Relaxed structures: In0.5625Ga0.4375As/In0.4375Al0.4375Ga0.125As0.3125P0.6875 on InP(001)

Each layer is strained to the substrate's lattice, and an alloy is one quasirandom cell.

Bulk In0.4375Al0.4375Ga0.125As0.3125P0.6875, strained in its (001) plane (7 Al, 5 As, 2 Ga, 7 In and 11 P atoms), relaxed in r2SCAN+rVV10:
32
Lattice="8.3226 0 0 0 8.3226 0 0 0 11.0063" pbc="T T T"
Al 4.08 4.231 0.744
Al 0.081 4.195 0.774
Ga 4.126 8.24 0.814
In 0.025 8.277 0.822
As 6.237 4.284 1.98
P 2.089 4.171 2.109
P 6.135 8.206 2.134
P 2.181 8.314 2.248
Al 2.103 2.127 3.441
In 6.221 2.093 3.439
Al 2.097 6.198 3.439
Al 6.224 6.237 3.454
P 4.16 6.141 4.695
P 0 6.157 4.674
P 0.11 2.164 4.783
P 4.054 2.179 4.803
Ga 4.173 4.192 6.075
Al 8.311 4.197 6.072
In 0.04 8.282 6.136
In 4.128 8.289 6.117
P 6.228 4.174 7.335
As 2.099 4.284 7.45
P 6.236 8.318 7.529
P 2.095 8.212 7.636
In 2.107 2.088 8.923
In 6.212 2.135 8.897
In 6.178 6.195 8.932
Al 2.148 6.252 8.957
As 0.107 6.142 10.311
As 8.318 2.169 10.435
P 4.051 6.241 10.413
As 4.162 2.069 10.529

A superlattice of the two layers (12 Al, 30 As, 14 Ga, 22 In and 18 P atoms), relaxed in r2SCAN:
96
Lattice="8.3226 0 0 0 8.3226 0 0 0 34.2343" pbc="T T T"
Ga 4.154 4.199 0.74
In 8.319 4.191 0.679
In 0.007 8.297 0.754
In 4.148 8.297 0.779
As 6.16 4.161 2.202
As 2.155 4.262 2.173
As 6.245 0.011 2.364
As 2.07 8.224 2.353
In 2.088 2.141 3.722
Ga 6.226 2.142 3.679
Ga 2.09 6.18 3.697
Ga 6.229 6.191 3.653
As 8.308 6.139 5.043
As 4.173 6.15 5.058
As 4.278 2.178 5.174
As 8.2 2.185 5.156
Ga 4.203 4.202 6.573
Ga 8.278 4.2 6.57
In 4.202 8.288 6.592
In 8.274 8.287 6.594
As 2.081 4.168 7.891
As 6.24 4.267 8.017
As 2.086 0.008 8.105
As 6.227 8.219 8.23
In 6.227 2.144 9.599
In 2.102 2.154 9.593
In 2.1 6.182 9.588
Ga 6.231 6.179 9.59
As 8.215 6.204 11.027
As 0.002 2.099 11.146
As 4.275 6.126 11.099
As 4.168 2.198 11.22
In 4.212 8.287 12.623
In 8.267 8.276 12.637
Ga 4.208 4.201 12.652
In 8.282 4.192 12.695
As 2.201 4.269 14.078
As 2.084 8.21 14.133
As 6.125 4.16 14.224
As 6.232 8.322 14.303
In 2.124 2.087 15.56
Ga 2.126 6.229 15.562
Ga 6.199 6.219 15.636
Ga 6.191 2.099 15.651
As 0.035 6.136 16.905
As 8.251 2.167 17.008
As 4.128 6.25 17.045
As 4.225 2.049 17.149
Al 0.058 4.182 18.396
Al 4.109 4.176 18.422
In 0.017 8.28 18.44
Ga 4.152 8.277 18.516
P 2.077 4.156 19.746
As 6.252 4.272 19.674
P 6.162 8.214 19.829
P 2.168 8.321 19.9
Al 2.093 2.126 21.121
Al 2.095 6.193 21.096
Al 6.232 6.236 21.142
In 6.24 2.09 21.15
P 4.155 6.141 22.378
P 0.01 6.153 22.367
P 0.123 2.163 22.498
P 4.049 2.177 22.493
Ga 4.169 4.193 23.777
Al 8.317 4.199 23.781
In 0.047 8.275 23.85
In 4.123 8.286 23.826
P 6.231 4.176 25.047
As 2.098 4.285 25.171
P 6.237 8.317 25.248
P 2.096 8.21 25.366
In 6.217 2.14 26.627
In 2.102 2.092 26.661
Al 2.144 6.247 26.694
In 6.184 6.192 26.663
As 0.109 6.14 28.071
P 4.051 6.232 28.148
As 8.317 2.175 28.194
As 4.162 2.081 28.265
Al 4.079 4.234 29.515
Ga 4.127 8.239 29.546
Al 0.083 4.197 29.56
In 0.026 8.279 29.601
As 6.229 4.29 30.773
P 2.097 4.176 30.913
P 6.109 8.205 30.889
P 2.211 8.315 31.004
Al 2.13 2.107 32.234
In 6.185 2.081 32.216
Al 2.119 6.225 32.238
Al 6.199 6.257 32.242
P 8.314 6.271 33.415
P 0.1 2.059 33.501
P 4.166 6.15 33.56
P 4.055 2.184 33.663
